Relaxed structures from a DFT study of these cases:
- the reaction [C4H9O3P]H* + RuO4 → [C4H9O3P]ORuO2(OH)* at a full inhibitor layer of butylphosphonic acid (bound by BuPO3H2 + OH* → PC4H10O3* + H2O; 3.4 per nm²), less one molecule per cell, on amorphous SiO2 with 4.1 OH per nm²
- RuO4 adsorbed on a full inhibitor layer of butylphosphonic acid (bound by BuPO3H2 + OH* → PC4H10O3* + H2O; 3.4 per nm²), less one molecule per cell, on amorphous SiO2 with 4.1 OH per nm²
- the reaction O-H* + RuO4 → O-RuO3(OH)* at a full inhibitor layer of butylphosphonic acid (bound by BuPO3H2 + OH* → PC4H10O3* + H2O; 3.4 per nm²), less one molecule per cell, on amorphous SiO2 with 4.1 OH per nm²
- the reaction O-H* + RuO4 → O-RuO3(OH)* at a full inhibitor layer of butylphosphonic acid (bound by BuPO3H2 + OH* → PC4H10O3* + H2O; 3.4 per nm²) on amorphous SiO2 with 4.1 OH per nm²
- the reaction [C4H9O3P]H* + RuO4 → [C4H9O3P]ORuO2(OH)* at a full inhibitor layer of butylphosphonic acid (bound by BuPO3H2 + OH* → PC4H10O3* + H2O; 3.4 per nm²) on amorphous SiO2 with 4.1 OH per nm²
- RuO4 adsorbed on a full inhibitor layer of butylphosphonic acid (bound by BuPO3H2 + OH* → PC4H10O3* + H2O; 3.4 per nm²) on amorphous SiO2 with 4.1 OH per nm²

They can include metastable forms and reference structures, such as a clean host or a free molecule. Learned potentials proposed many of the starting structures, and made any amorphous part.

A slab (C16H48O68P4Si29), relaxed in r2SCAN+rVV10 with the first 34 atoms held:
165
Lattice="12.0481 0 0 -0.1842 12.0409 0 0 0 30" pbc="T T F"
H 6.495 8.504 6
H 1.397 2.37 6.221
H 5.891 4.253 6.189
H 11.44 11.547 6.236
O 0.269 11.591 6.618
O 0.771 2.226 6.933
O 8.161 3.645 7.092
H 10.633 4.226 7.212
Si 6.606 3.958 7.436
Si 6.571 8.685 7.449
Si 0.771 0.764 7.654
O 7.192 10.182 7.744
H 2.94 4.14 7.884
Si 9.444 3.98 8.027
O 5.941 2.668 8.148
O 7.549 7.546 8.092
O 5.076 8.57 8.086
O 2.237 0.405 8.21
O 6.488 5.182 8.481
O 9.145 0.083 8.704
O 11.695 0.874 8.784
O 9.067 5.368 8.81
O 3.884 10.753 8.875
O 9.703 2.679 8.951
Si 7.654 6.183 8.968
Si 7.948 10.878 9.001
Si 3.326 0.06 9.346
Si 10.2 1.178 9.301
Si 4.285 9.267 9.312
O 8.806 9.659 9.647
O 2.968 8.441 9.835
O 6.863 11.426 10.101
O 5.329 9.28 10.562
O 2.308 11.819 10.685
Si 3 4.297 9.332
O 2.987 5.892 9.472
O 4.47 1.166 9.661
Si 5.355 2.521 9.662
O 4.374 3.751 9.988
O 1.795 3.589 10.155
O 7.328 6.455 10.525
Si 2.852 7.026 10.583
O 6.524 2.642 10.794
O 10.342 1.101 10.902
Si 9.193 9.483 11.214
O 1.42 6.808 11.317
O 10.68 10.019 11.457
O 11.729 3.281 11.564
O 4.148 7.028 11.569
Si 1.298 3.314 11.677
O 9.022 7.977 11.745
Si 7.09 11.496 11.705
O 9.036 3.168 11.785
Si 10.455 2.362 11.928
Si 4.992 8.384 11.919
O 7.941 0.871 12.043
Si 7.596 2.443 11.992
Si 7.696 7.066 11.969
Si 2.01 0.293 12.135
O 8.167 10.367 12.104
O 1.969 1.925 12.217
O 0.32 11.825 12.343
O 6.432 7.948 12.518
O 1.708 4.574 12.645
O 5.842 11.34 12.718
Si 1.182 6.113 12.769
Si 11.436 10.594 12.76
O 4.008 9.236 12.88
O 8.072 5.925 13.031
O 0.285 9.35 13.269
O 2.748 11.606 13.252
O 10.769 1.783 13.393
O 11.71 6.129 13.362
O 7.032 2.786 13.486
H 5.434 4.554 13.728
O 1.937 7.168 13.77
O 10.363 11.194 13.842
O 5.287 5.467 14.016
Si 3.375 10.278 13.95
Si 1.14 8.486 14.34
H 7.925 10.277 14.304
Si 10.283 0.663 14.434
Si 5.94 11.314 14.377
Si 8.572 5.594 14.533
O 9.222 4.131 14.554
O 8.737 0.973 14.739
Si 7.392 1.871 14.814
O 7.133 10.335 14.849
O 6.207 0.783 14.926
Si 11.319 6.494 14.916
O 2.276 9.5 14.875
O 4.551 10.729 14.941
O 9.72 6.656 15.033
H 9.623 3.884 15.45
H 4.199 7.506 15.359
O 0.026 7.88 15.358
P 5.701 5.705 15.532
O 7.291 5.786 15.541
H 5.859 8.085 15.541
O 11.163 0.804 15.777
O 11.964 5.359 15.883
C 5.132 7.357 15.911
O 7.4 2.807 16.132
H 11.257 10.123 16.379
O 5.178 4.679 16.454
H 0.785 10.9 16.561
O 0.745 3.204 16.681
O 10.273 3.723 16.835
P 11.667 4.234 16.958
H 3.768 9.321 17.126
H 6.3 9.853 17.05
C 11.883 10.699 17.067
H 0.546 2.353 17.222
P 11.258 0.239 17.267
H 5.169 3.193 17.305
C 4.878 7.5 17.421
P 7.109 2.481 17.669
H 4.091 6.794 17.692
O 9.652 11.905 17.738
O 5.544 2.4 17.765
C 4.496 8.92 17.839
H 9.062 0.518 17.89
H 5.769 7.188 17.98
C 5.691 9.858 17.955
O 7.75 1.223 18.115
O 12.021 1.233 18.069
H 7.138 4.792 18.072
H 0.376 8.891 18.063
H 5.383 10.888 18.137
H 1.512 6.403 18.248
H 2.074 4.742 18.296
H 8.705 4.045 18.397
C 0.079 9.905 18.353
C 7.629 3.941 18.551
C -0.059 4.951 18.565
H 2.074 10.632 18.668
C 1.378 5.445 18.763
H 11.253 5.737 18.76
H 3.984 8.872 18.805
H 6.339 9.555 18.782
H 11.187 9.805 18.906
H 11.772 4.133 19.262
C 1.156 10.501 19.253
H 0.857 11.501 19.575
C 7.266 3.874 20.035
H 3.868 5.277 19.992
H 3.396 6.975 20.008
H 6.199 3.655 20.149
H 1.735 8.614 20.146
C 1.737 5.59 20.239
H 7.052 5.998 20.263
H 7.804 3.046 20.508
C 3.188 5.999 20.453
C 1.435 9.618 20.459
H 8.656 5.401 20.639
H 1.552 4.633 20.737
H 1.068 6.317 20.712
C 7.589 5.179 20.754
H 0.546 9.514 21.086
H 2.235 10.025 21.079
H 3.431 6.063 21.515
C 7.224 5.135 22.23
H 6.158 4.936 22.36
H 7.772 4.344 22.746
H 7.45 6.079 22.728

A slab (C16H48O68P4Si29), relaxed in r2SCAN+rVV10 with the first 34 atoms held:
165
Lattice="12.0481 0 0 -0.1842 12.0409 0 0 0 30" pbc="T T F"
H 6.495 8.504 6
H 1.397 2.37 6.221
H 5.891 4.253 6.189
H 11.44 11.547 6.236
O 0.269 11.591 6.618
O 0.771 2.226 6.933
O 8.161 3.645 7.092
H 10.633 4.226 7.212
Si 6.606 3.958 7.436
Si 6.571 8.685 7.449
Si 0.771 0.764 7.654
O 7.192 10.182 7.744
H 2.94 4.14 7.884
Si 9.444 3.98 8.027
O 5.941 2.668 8.148
O 7.549 7.546 8.092
O 5.076 8.57 8.086
O 2.237 0.405 8.21
O 6.488 5.182 8.481
O 9.145 0.083 8.704
O 11.695 0.874 8.784
O 9.067 5.368 8.81
O 3.884 10.753 8.875
O 9.703 2.679 8.951
Si 7.654 6.183 8.968
Si 7.948 10.878 9.001
Si 3.326 0.06 9.346
Si 10.2 1.178 9.301
Si 4.285 9.267 9.312
O 8.806 9.659 9.647
O 2.968 8.441 9.835
O 6.863 11.426 10.101
O 5.329 9.28 10.562
O 2.308 11.819 10.685
Si 3.008 4.297 9.33
O 3.01 5.892 9.467
O 4.47 1.165 9.661
Si 5.361 2.518 9.665
O 4.375 3.746 9.989
O 1.796 3.601 10.154
O 7.32 6.463 10.517
Si 2.858 7.025 10.576
O 6.529 2.643 10.794
O 10.344 1.102 10.903
Si 9.195 9.483 11.216
O 1.413 6.803 11.284
O 10.676 10.034 11.468
O 11.729 3.281 11.561
O 4.144 7.028 11.581
Si 1.297 3.314 11.671
O 9.032 7.97 11.738
Si 7.093 11.486 11.711
O 9.037 3.169 11.79
Si 10.453 2.363 11.927
Si 4.991 8.394 11.924
O 7.935 0.868 12.031
Si 7.594 2.441 11.999
Si 7.689 7.079 11.956
Si 2.013 0.295 12.135
O 8.179 10.368 12.107
O 1.974 1.93 12.215
O 0.321 11.836 12.339
O 6.447 7.987 12.491
O 1.698 4.583 12.641
Si 1.149 6.119 12.732
O 5.859 11.306 12.741
Si 11.443 10.603 12.765
O 3.988 9.239 12.872
O 8.014 5.913 13.01
O 0.294 9.35 13.247
O 11.67 6.149 13.296
O 2.742 11.605 13.26
O 10.768 1.794 13.398
O 7.057 2.768 13.498
O 1.912 7.153 13.748
H 4.409 5.62 13.919
O 10.413 11.205 13.89
Si 3.361 10.27 13.956
O 5.124 6.189 14.228
Si 1.127 8.479 14.326
Si 10.292 0.68 14.448
Si 5.936 11.284 14.402
Si 8.506 5.642 14.522
O 9.147 4.178 14.647
H 7.98 10.366 14.601
O 8.728 0.926 14.718
Si 7.389 1.844 14.81
Si 11.258 6.51 14.844
O 6.199 0.763 14.922
O 9.663 6.728 14.95
O 2.258 9.489 14.876
O 7.084 10.287 14.938
O 4.537 10.703 14.954
O 0 7.868 15.328
O 7.23 5.905 15.527
H 9.463 4.022 15.588
P 5.666 5.766 15.662
O 11.139 0.901 15.813
O 11.824 5.301 15.78
H 3.217 7.22 15.974
O 5.156 4.44 16.06
O 7.443 2.719 16.173
H 5.557 8.026 16.391
H 0.403 10.881 16.441
C 5.194 7.069 16.783
H 5.08 3.079 17.032
C 3.671 7.072 16.957
O 9.964 4.189 17.09
P 11.349 4.722 17.194
H 2.625 11.464 17.244
P 11.058 0.391 17.328
H 3.346 6.085 17.305
C -0.098 10.987 17.408
H 11.296 10.12 17.527
O 9.45 11.861 17.544
O 5.397 2.304 17.565
O 0.384 3.695 17.583
H 3.54 9.124 17.605
P 6.962 2.364 17.65
H 5.712 6.883 17.73
H 8.83 0.409 17.792
H -0.002 2.76 17.838
H 2.075 8.192 17.822
H 2.034 0.869 17.87
H 10.947 6.959 17.855
C 3.166 8.144 17.918
H 7.428 4.667 17.978
O 7.529 1.085 18.142
C 2.168 11.899 18.142
O 11.468 1.497 18.232
C 11.501 6.123 18.301
H 0.51 6.411 18.314
C 0.95 11.067 18.527
C 7.41 3.792 18.633
H 1.273 10.051 18.772
H 4.259 0.497 18.954
H 8.442 3.631 18.953
C 3.199 11.967 19.26
C 3.534 7.872 19.371
H 0.496 11.478 19.433
H 5.467 4.236 19.46
H 4.615 7.905 19.529
H 3.532 10.966 19.546
H 9.929 5.585 19.666
C 10.99 5.85 19.714
H 3.182 6.884 19.682
C 6.475 4.013 19.823
H 3.09 8.611 20.039
H 2.959 0.4 20.149
H 11.51 4.982 20.135
H 7.1 6.05 20.114
H 10.693 7.929 20.171
H 6.39 3.093 20.412
C 11.176 7.057 20.627
C 6.961 5.146 20.719
H 0.196 7.297 20.691
H 7.95 4.89 21.114
H 5.019 5.723 21.491
C 6.004 5.434 21.867
H 9.535 6.639 21.978
C 10.61 6.826 22.021
H 5.871 4.551 22.495
H 11.078 5.961 22.497
H 6.369 6.244 22.501
H 10.771 7.691 22.666

A slab (C16H48O68P4Si29), relaxed in r2SCAN+rVV10 with the first 34 atoms held:
165
Lattice="12.0481 0 0 -0.1842 12.0409 0 0 0 30" pbc="T T F"
H 6.495 8.504 6
H 1.397 2.37 6.221
H 5.891 4.253 6.189
H 11.44 11.547 6.236
O 0.269 11.591 6.618
O 0.771 2.226 6.933
O 8.161 3.645 7.092
H 10.633 4.226 7.212
Si 6.606 3.958 7.436
Si 6.571 8.685 7.449
Si 0.771 0.764 7.654
O 7.192 10.182 7.744
H 2.94 4.14 7.884
Si 9.444 3.98 8.027
O 5.941 2.668 8.148
O 7.549 7.546 8.092
O 5.076 8.57 8.086
O 2.237 0.405 8.21
O 6.488 5.182 8.481
O 9.145 0.083 8.704
O 11.695 0.874 8.784
O 9.067 5.368 8.81
O 3.884 10.753 8.875
O 9.703 2.679 8.951
Si 7.654 6.183 8.968
Si 7.948 10.878 9.001
Si 3.326 0.06 9.346
Si 10.2 1.178 9.301
Si 4.285 9.267 9.312
O 8.806 9.659 9.647
O 2.968 8.441 9.835
O 6.863 11.426 10.101
O 5.329 9.28 10.562
O 2.308 11.819 10.685
Si 3.001 4.298 9.33
O 2.988 5.892 9.468
O 4.469 1.167 9.661
Si 5.355 2.522 9.662
O 4.374 3.753 9.988
O 1.798 3.589 10.153
O 7.315 6.463 10.516
Si 2.852 7.026 10.58
O 6.517 2.648 10.8
O 10.336 1.096 10.902
Si 9.19 9.486 11.217
O 1.416 6.809 11.306
O 11.724 3.276 11.542
O 10.671 10.033 11.478
O 4.146 7.029 11.566
Si 1.291 3.31 11.67
O 9.022 7.976 11.736
Si 7.085 11.486 11.71
O 9.032 3.165 11.783
Si 10.452 2.362 11.92
Si 4.993 8.382 11.919
O 7.93 0.866 12.036
Si 7.594 2.437 11.993
Si 7.697 7.065 11.958
Si 2.009 0.291 12.135
O 8.167 10.365 12.11
O 1.967 1.925 12.217
O 0.318 11.829 12.338
O 6.433 7.94 12.519
O 1.68 4.574 12.642
O 5.848 11.32 12.738
Si 1.156 6.115 12.752
Si 11.441 10.6 12.774
O 4.008 9.228 12.887
O 8.094 5.897 12.981
O 11.672 6.155 13.315
O 0.29 9.351 13.266
O 2.738 11.592 13.255
O 10.775 1.793 13.386
O 7.037 2.775 13.492
H 5.45 4.462 13.462
O 5.332 5.375 13.763
O 1.91 7.15 13.773
O 10.41 11.208 13.894
Si 3.363 10.263 13.958
Si 1.123 8.475 14.343
Si 10.301 0.688 14.445
Si 5.932 11.294 14.398
Si 8.547 5.574 14.498
H 7.952 10.315 14.5
O 9.218 4.121 14.564
O 8.736 0.938 14.711
Si 7.398 1.849 14.814
O 6.208 0.77 14.93
Si 11.273 6.496 14.871
O 2.267 9.479 14.882
O 7.086 10.294 14.915
O 9.671 6.659 15.008
O 4.534 10.719 14.954
P 5.64 5.513 15.313
O -0.01 7.869 15.345
H 5.396 7.898 15.347
O 7.211 5.749 15.441
H 3.866 7.009 15.404
H 9.582 3.912 15.484
O 11.161 0.927 15.794
O 11.894 5.304 15.788
C 4.883 7.049 15.808
O 5.153 4.357 16.089
O 7.463 2.749 16.153
H 0.448 10.895 16.182
O 10.152 3.861 16.929
H 2.77 11.363 17.012
H 5.134 2.997 17.131
P 11.48 4.512 17.107
H 11.36 10.05 17.225
C -0.01 10.905 17.175
P 11.21 0.35 17.284
C 4.85 7.153 17.34
O 0.611 3.551 17.358
H 2.8 7.774 17.428
H 3.937 9.106 17.525
O 9.604 11.879 17.625
H 2.117 0.699 17.709
O 5.529 2.277 17.682
P 7.091 2.457 17.677
H 0.281 2.619 17.701
H 5.827 7.482 17.708
H 4.674 6.156 17.756
H 9.029 0.483 17.866
C 3.76 8.08 17.864
C 2.285 11.727 17.925
H 6.881 4.766 18
O 7.779 1.264 18.217
O 11.771 1.39 18.185
H 10.689 6.475 18.163
C 1.091 10.83 18.24
H 1.428 9.791 18.31
H 8.51 4.196 18.359
C 11.476 5.749 18.402
H 0.385 6.282 18.36
C 7.45 3.987 18.516
H 4.33 0.37 18.802
C 3.297 11.78 19.061
H 0.679 11.094 19.219
H 3.678 10.786 19.301
C 3.679 8.018 19.383
H 3.499 6.993 19.717
H 10.324 4.568 19.796
C 11.253 5.147 19.79
H 4.612 8.357 19.84
H 2.876 8.644 19.776
H 3.021 0.144 19.966
C 7.086 3.951 20.001
H 0.008 4.437 20.009
H 6.053 3.61 20.126
H 6.614 6.043 20.11
H 7.719 3.221 20.516
H 8.277 5.668 20.511
C 7.245 5.324 20.645
H 10.405 6.933 20.635
C 11.197 6.215 20.876
H 0.086 6.783 20.871
C 6.886 5.325 22.124
H 5.845 5.029 22.272
H 10.013 5.071 22.285
C 10.955 5.623 22.257
H 11.752 4.928 22.53
H 7.019 6.313 22.567
H 7.509 4.622 22.681
H 10.91 6.399 23.022

A slab (C16H48O72P4RuSi29), relaxed in r2SCAN+rVV10 with the first 34 atoms held:
170
Lattice="12.0481 0 0 -0.1842 12.0409 0 0 0 30" pbc="T T F"
H 6.495 8.504 6
H 1.397 2.37 6.221
H 5.891 4.253 6.189
H 11.44 11.547 6.236
O 0.269 11.591 6.618
O 0.771 2.226 6.933
O 8.161 3.645 7.092
H 10.633 4.226 7.212
Si 6.606 3.958 7.436
Si 6.571 8.685 7.449
Si 0.771 0.764 7.654
O 7.192 10.182 7.744
H 2.94 4.14 7.884
Si 9.444 3.98 8.027
O 5.941 2.668 8.148
O 7.549 7.546 8.092
O 5.076 8.57 8.086
O 2.237 0.405 8.21
O 6.488 5.182 8.481
O 9.145 0.083 8.704
O 11.695 0.874 8.784
O 9.067 5.368 8.81
O 3.884 10.753 8.875
O 9.703 2.679 8.951
Si 7.654 6.183 8.968
Si 7.948 10.878 9.001
Si 3.326 0.06 9.346
Si 10.2 1.178 9.301
Si 4.285 9.267 9.312
O 8.806 9.659 9.647
O 2.968 8.441 9.835
O 6.863 11.426 10.101
O 5.329 9.28 10.562
O 2.308 11.819 10.685
Si 3.003 4.298 9.33
O 3 5.894 9.471
O 4.47 1.168 9.662
Si 5.359 2.522 9.664
O 4.371 3.75 9.988
O 1.794 3.602 10.156
O 7.316 6.458 10.521
Si 2.845 7.026 10.579
O 6.529 2.668 10.788
O 10.345 1.098 10.9
Si 9.172 9.487 11.226
O 1.403 6.804 11.293
O 10.652 10.035 11.489
O 11.738 3.272 11.571
O 4.133 7.032 11.585
Si 1.302 3.314 11.677
Si 7.088 11.509 11.709
O 9.057 3.182 11.757
O 9.014 7.971 11.753
Si 10.458 2.355 11.929
Si 4.985 8.392 11.92
O 7.934 0.892 12.011
Si 7.612 2.468 11.978
Si 7.692 7.056 11.967
Si 1.999 0.301 12.126
O 8.14 10.364 12.101
O 1.989 1.934 12.218
O 0.299 11.861 12.295
O 6.436 7.965 12.512
O 1.701 4.586 12.645
Si 1.136 6.117 12.743
O 5.822 11.383 12.716
Si 11.449 10.62 12.76
O 4.019 9.244 12.896
O 8.016 5.891 13.021
O 0.352 9.389 13.206
O 11.657 6.132 13.311
O 2.703 11.59 13.256
O 10.754 1.773 13.395
O 7.103 2.834 13.48
H 4.53 5.273 13.717
O 1.889 7.156 13.757
O 10.464 11.206 13.92
Si 3.349 10.274 13.958
O 5.178 5.848 14.141
Si 1.116 8.495 14.315
H 7.013 8.678 14.433
Si 5.879 11.422 14.371
Si 10.262 0.665 14.452
Si 8.526 5.535 14.514
O 8.689 0.905 14.648
O 9.307 4.128 14.56
Si 7.41 1.892 14.784
Si 11.233 6.523 14.85
O 7.148 10.543 14.821
O 6.139 0.897 14.893
O 2.275 9.468 14.887
O 4.513 10.779 14.94
O 9.627 6.671 14.978
O -0.066 7.924 15.276
O 7.239 8.225 15.265
H 9.625 3.942 15.49
O 7.221 5.507 15.516
P 5.658 5.287 15.553
O 11.014 0.96 15.846
O 5.199 3.901 15.783
H 3.126 6.535 15.792
O 11.832 5.389 15.852
O 7.607 2.7 16.176
H 0.831 11.202 16.183
H 5.377 7.428 16.511
Ru 7.628 9.624 16.506
O 9.103 10.428 16.514
C 3.498 6.381 16.808
C 5.03 6.427 16.773
H 5.264 2.599 16.997
H 11.551 10.399 17.017
O 10.074 4.06 17.077
H 3.157 5.388 17.118
C 0.272 11.17 17.124
H 3.048 11.13 17.164
P 11.653 0.697 17.268
P 11.283 4.904 17.284
O 6.434 10.494 17.299
H 10.372 7.072 17.513
H 1.826 7.504 17.519
O 7.902 8.299 17.526
H 3.312 8.424 17.468
O 0.55 1.786 17.618
O 5.699 1.967 17.62
P 7.245 2.258 17.658
H 5.475 6.165 17.738
C 2.899 7.442 17.727
H 0.469 3.186 17.844
H 2.674 0.541 17.973
O 0.427 4.225 17.985
H 7.478 4.594 17.997
H 9.538 0.795 18.135
O 8.011 1.068 18.101
C 2.609 11.503 18.096
C 10.997 6.444 18.159
H -0.079 6.943 18.242
O 10.495 0.481 18.274
C 1.235 10.864 18.282
H 1.35 9.778 18.356
C 7.494 3.724 18.661
H 8.511 3.663 19.053
H 4.525 11.69 19.088
C 3.113 7.148 19.206
H 0.797 11.189 19.232
C 3.556 11.215 19.252
H 5.459 3.944 19.355
H 9.337 5.906 19.415
H 3.722 10.141 19.372
H 2.695 6.172 19.466
C 10.338 6.331 19.529
H 4.174 7.14 19.466
H 9.727 8.39 19.516
C 6.464 3.864 19.783
H 2.633 7.9 19.836
H 6.772 5.976 20.03
H 10.906 5.644 20.167
C 10.242 7.7 20.197
H 3.151 11.594 20.194
H 11.253 8.103 20.328
H 6.456 2.959 20.401
C 6.742 5.078 20.661
H 7.741 4.985 21.099
H 4.704 5.361 21.345
H 8.483 7.343 21.41
C 9.519 7.665 21.534
C 5.708 5.252 21.763
H 9.508 8.649 22.005
H 10.002 6.969 22.224
H 5.696 4.384 22.426
H 5.914 6.134 22.371

A slab (C16H48O72P4RuSi29), relaxed in r2SCAN+rVV10 with the first 34 atoms held:
170
Lattice="12.0481 0 0 -0.1842 12.0409 0 0 0 30" pbc="T T F"
H 6.495 8.504 6
H 1.397 2.37 6.221
H 5.891 4.253 6.189
H 11.44 11.547 6.236
O 0.269 11.591 6.618
O 0.771 2.226 6.933
O 8.161 3.645 7.092
H 10.633 4.226 7.212
Si 6.606 3.958 7.436
Si 6.571 8.685 7.449
Si 0.771 0.764 7.654
O 7.192 10.182 7.744
H 2.94 4.14 7.884
Si 9.444 3.98 8.027
O 5.941 2.668 8.148
O 7.549 7.546 8.092
O 5.076 8.57 8.086
O 2.237 0.405 8.21
O 6.488 5.182 8.481
O 9.145 0.083 8.704
O 11.695 0.874 8.784
O 9.067 5.368 8.81
O 3.884 10.753 8.875
O 9.703 2.679 8.951
Si 7.654 6.183 8.968
Si 7.948 10.878 9.001
Si 3.326 0.06 9.346
Si 10.2 1.178 9.301
Si 4.285 9.267 9.312
O 8.806 9.659 9.647
O 2.968 8.441 9.835
O 6.863 11.426 10.101
O 5.329 9.28 10.562
O 2.308 11.819 10.685
Si 3.008 4.297 9.332
O 2.996 5.892 9.475
O 4.468 1.168 9.66
Si 5.363 2.518 9.668
O 4.38 3.752 9.987
O 1.802 3.599 10.161
O 7.311 6.461 10.519
Si 2.838 7.027 10.58
O 6.522 2.639 10.808
O 10.346 1.1 10.9
Si 9.177 9.482 11.222
O 1.395 6.811 11.293
O 10.659 10.026 11.477
O 11.728 3.279 11.553
O 4.127 7.03 11.587
Si 1.293 3.315 11.676
O 9.019 7.965 11.747
Si 7.093 11.501 11.711
O 9.042 3.177 11.76
Si 10.452 2.362 11.923
Si 4.98 8.391 11.916
O 7.959 0.872 12.03
Si 7.609 2.443 12
Si 7.69 7.06 11.961
Si 2.004 0.3 12.129
O 8.14 10.35 12.094
O 1.978 1.935 12.221
O 0.308 11.851 12.295
O 6.434 7.97 12.502
O 1.673 4.592 12.647
Si 1.112 6.125 12.741
O 5.826 11.39 12.72
Si 11.446 10.617 12.752
O 4.016 9.243 12.893
O 8.007 5.895 13.015
O 0.333 9.384 13.224
O 11.628 6.161 13.302
O 2.713 11.591 13.262
O 10.759 1.793 13.39
O 7.109 2.783 13.509
H 4.493 5.402 13.677
O 1.874 7.153 13.76
O 10.447 11.22 13.887
Si 3.354 10.271 13.962
O 5.157 5.932 14.135
Si 1.106 8.492 14.326
H 6.756 8.587 14.403
Si 5.91 11.383 14.375
Si 10.301 0.678 14.452
O 9.296 4.125 14.527
Si 8.509 5.524 14.505
O 8.742 0.922 14.736
Si 7.429 1.87 14.834
O 7.179 10.468 14.752
Si 11.209 6.528 14.851
O 2.272 9.466 14.886
O 4.535 10.751 14.943
O 6.193 0.835 14.958
O 9.601 6.663 15.001
O 6.959 8.153 15.25
O -0.071 7.913 15.295
H 9.639 3.901 15.446
P 5.626 5.276 15.508
O 7.193 5.481 15.491
O 5.16 3.877 15.636
O 11.17 0.938 15.795
O 11.831 5.367 15.808
H 3.102 6.471 15.787
O 9.375 9.81 16.061
O 7.589 2.717 16.205
H 0.669 11.055 16.215
Ru 7.762 9.48 16.366
H 5.357 7.331 16.648
C 3.454 6.292 16.806
C 4.988 6.318 16.808
H 5.241 2.796 16.967
O 10.158 3.85 16.951
H 3.093 5.299 17.091
H 11.476 10.169 17.085
H 2.87 11.232 17.111
P 11.376 4.675 17.175
C 0.133 10.999 17.168
P 11.393 0.463 17.298
O 7.033 10.695 17.268
H 3.243 8.337 17.449
H 1.777 7.389 17.543
O 7.803 8.186 17.458
O 5.636 2.238 17.687
P 7.193 2.457 17.72
O 0.574 3.903 17.653
C 2.855 7.35 17.728
H 0.375 2.886 17.811
H 7.396 4.824 17.84
H 5.399 5.961 17.757
O 10.02 0.001 17.854
H 2.43 0.565 18.008
H 9.24 0.636 18.042
H 10.168 6.534 17.972
O 0.038 1.526 18.067
H 11.905 6.782 18.138
C 2.453 11.535 18.078
O 7.903 1.311 18.331
C 11.102 6.054 18.292
C 1.145 10.782 18.303
H 1.357 9.71 18.371
C 7.519 4.008 18.556
H 8.579 3.988 18.811
H 4.404 11.819 18.98
C 3.11 7.083 19.205
H 3.72 10.21 19.241
C 3.478 11.275 19.172
H 0.707 11.074 19.263
H 4.176 7.125 19.442
H 5.591 4.216 19.513
H 2.744 6.092 19.487
C 6.649 4.226 19.794
C 11.031 5.664 19.767
H 6.861 6.367 19.773
H 2.611 7.821 19.837
H 10.281 4.88 19.915
H -0.06 5.23 20.071
H 3.099 11.591 20.148
H 9.736 7.281 20.336
H 6.784 3.395 20.495
C 6.984 5.542 20.487
H 11.443 7.649 20.477
C 10.699 6.862 20.649
H 8.043 5.542 20.764
H 5.067 5.805 21.465
C 6.128 5.788 21.721
C 10.657 6.506 22.128
H 6.373 6.741 22.195
H 9.913 5.729 22.325
H 6.276 4.999 22.462
H 11.623 6.128 22.467
H 10.403 7.372 22.74
